Relaxed crystal structures

Zr2Ir6B (Fm-3m), relaxed in PBE:
{"group": "Fm-3m", "cell": {"a": 8.116}, "sites": [["Zr", "8c", 0.25, 0.25, 0.25], ["Ir", "24e", 0.2581, 0, 0], ["B", "4a", 0, 0, 0]]}

ZrIr3B (Pm-3m), relaxed in PBE:
{"group": "Pm-3m", "cell": {"a": 4.172}, "sites": [["Zr", "1a", 0, 0, 0], ["Ir", "3c", 0, 0.5, 0.5], ["B", "1b", 0.5, 0.5, 0.5]]}

ZrIr (Cmcm), relaxed in PBE:
{"group": "Cmcm", "cell": {"a": 3.426, "b": 19.77, "c": 4.372}, "sites": [["Zr", "4c", 0, 0.0611, 0.25], ["Zr", "4c", 0, 0.8049, 0.25], ["Ir", "4c", 0, 0.4434, 0.25], ["Ir", "4c", 0, 0.668, 0.25]]}

ZrTaIr2 (Cmcm), relaxed in PBE:
{"group": "Cmcm", "cell": {"a": 3.474, "b": 19.154, "c": 4.288}, "sites": [["Ta", "4c", 0, 0.0597, 0.25], ["Zr", "4c", 0, 0.806, 0.25], ["Ir", "4c", 0, 0.4472, 0.25], ["Ir", "4c", 0, 0.6625, 0.25]]}

ZrTaIr2 (P4/mmm), relaxed in PBE:
{"group": "P4/mmm", "cell": {"a": 2.993, "c": 7.602}, "sites": [["Zr", "1a", 0, 0, 0], ["Ta", "1b", 0, 0, 0.5], ["Ir", "2h", 0.5, 0.5, 0.2693]]}

ZrTaOsIr (Cmcm), relaxed in PBE:
{"group": "Cmcm", "cell": {"a": 3.2, "b": 19.645, "c": 4.463}, "sites": [["Ta", "4c", 0, 0.0578, 0.25], ["Zr", "4c", 0, 0.8066, 0.25], ["Os", "4c", 0, 0.4444, 0.25], ["Ir", "4c", 0, 0.6653, 0.25]]}

Zr2Ir2Pt4B (I4/mmm), relaxed in PBE:
{"group": "I4/mmm", "cell": {"a": 5.885, "c": 8.071}, "sites": [["Zr", "4d", 0, 0.5, 0.25], ["Ir", "4e", 0, 0, 0.2551], ["Pt", "8h", 0.2596, 0.2596, 0], ["B", "2a", 0, 0, 0]]}

ZrPt4 (P4/m), relaxed in PBE:
{"group": "P4/m", "cell": {"a": 9.023, "c": 4.031}, "sites": [["Zr", "4j", 0.3988, 0.802, 0], ["Pt", "1a", 0, 0, 0], ["Pt", "1c", 0.5, 0.5, 0], ["Pt", "4j", 0.3013, 0.1006, 0], ["Pt", "4k", 0.2012, 0.9002, 0.5], ["Pt", "4k", 0.6012, 0.6994, 0.5], ["Pt", "2f", 0, 0.5, 0.5]]}

ZrPt4 (I4/m), relaxed in PBE:
{"group": "I4/m", "cell": {"a": 6.401, "c": 4.047}, "sites": [["Zr", "2a", 0, 0, 0], ["Pt", "8h", 0.1977, 0.4014, 0]]}

Zr2Ta3Os3Ir2 (Immm), relaxed in PBE:
{"group": "Immm", "cell": {"a": 3.199, "b": 24.141, "c": 4.474}, "sites": [["Ta", "2a", 0, 0, 0], ["Os", "2d", 0.5, 0, 0.5], ["Ta", "4h", 0, 0.0942, 0.5], ["Os", "4h", 0, 0.4083, 0.5], ["Zr", "4g", 0, 0.2041, 0], ["Ir", "4g", 0, 0.3189, 0]]}

Zr2Ta3Os2Ir3 (Immm), relaxed in PBE:
{"group": "Immm", "cell": {"a": 3.352, "b": 23.833, "c": 4.365}, "sites": [["Ta", "2a", 0, 0, 0], ["Ir", "2d", 0.5, 0, 0.5], ["Ta", "4h", 0, 0.0943, 0.5], ["Os", "4h", 0, 0.4099, 0.5], ["Zr", "4g", 0, 0.204, 0], ["Ir", "4g", 0, 0.3201, 0]]}

Zr3Ta2Os2Ir3 (Immm), relaxed in PBE:
{"group": "Immm", "cell": {"a": 3.288, "b": 24.201, "c": 4.439}, "sites": [["Zr", "2a", 0, 0, 0], ["Ir", "2d", 0.5, 0, 0.5], ["Ta", "4h", 0, 0.0962, 0.5], ["Os", "4h", 0, 0.4058, 0.5], ["Zr", "4g", 0, 0.2041, 0], ["Ir", "4g", 0, 0.3188, 0]]}

ZrTaOsIr (Pmmm), relaxed in PBE:
{"group": "Pmmm", "cell": {"a": 3.246, "b": 24.165, "c": 4.455}, "sites": [["Ta", "1a", 0, 0, 0], ["Os", "1d", 0.5, 0, 0.5], ["Ta", "2n", 0, 0.094, 0.5], ["Os", "2o", 0.5, 0.0908, 0], ["Zr", "2m", 0, 0.203, 0], ["Ir", "2p", 0.5, 0.1797, 0.5], ["Zr", "1h", 0.5, 0.5, 0.5], ["Ir", "1e", 0, 0.5, 0], ["Ta", "2o", 0.5, 0.4035, 0], ["Os", "2n", 0, 0.4047, 0.5], ["Zr", "2p", 0.5, 0.2949, 0.5], ["Ir", "2m", 0, 0.3175, 0]]}
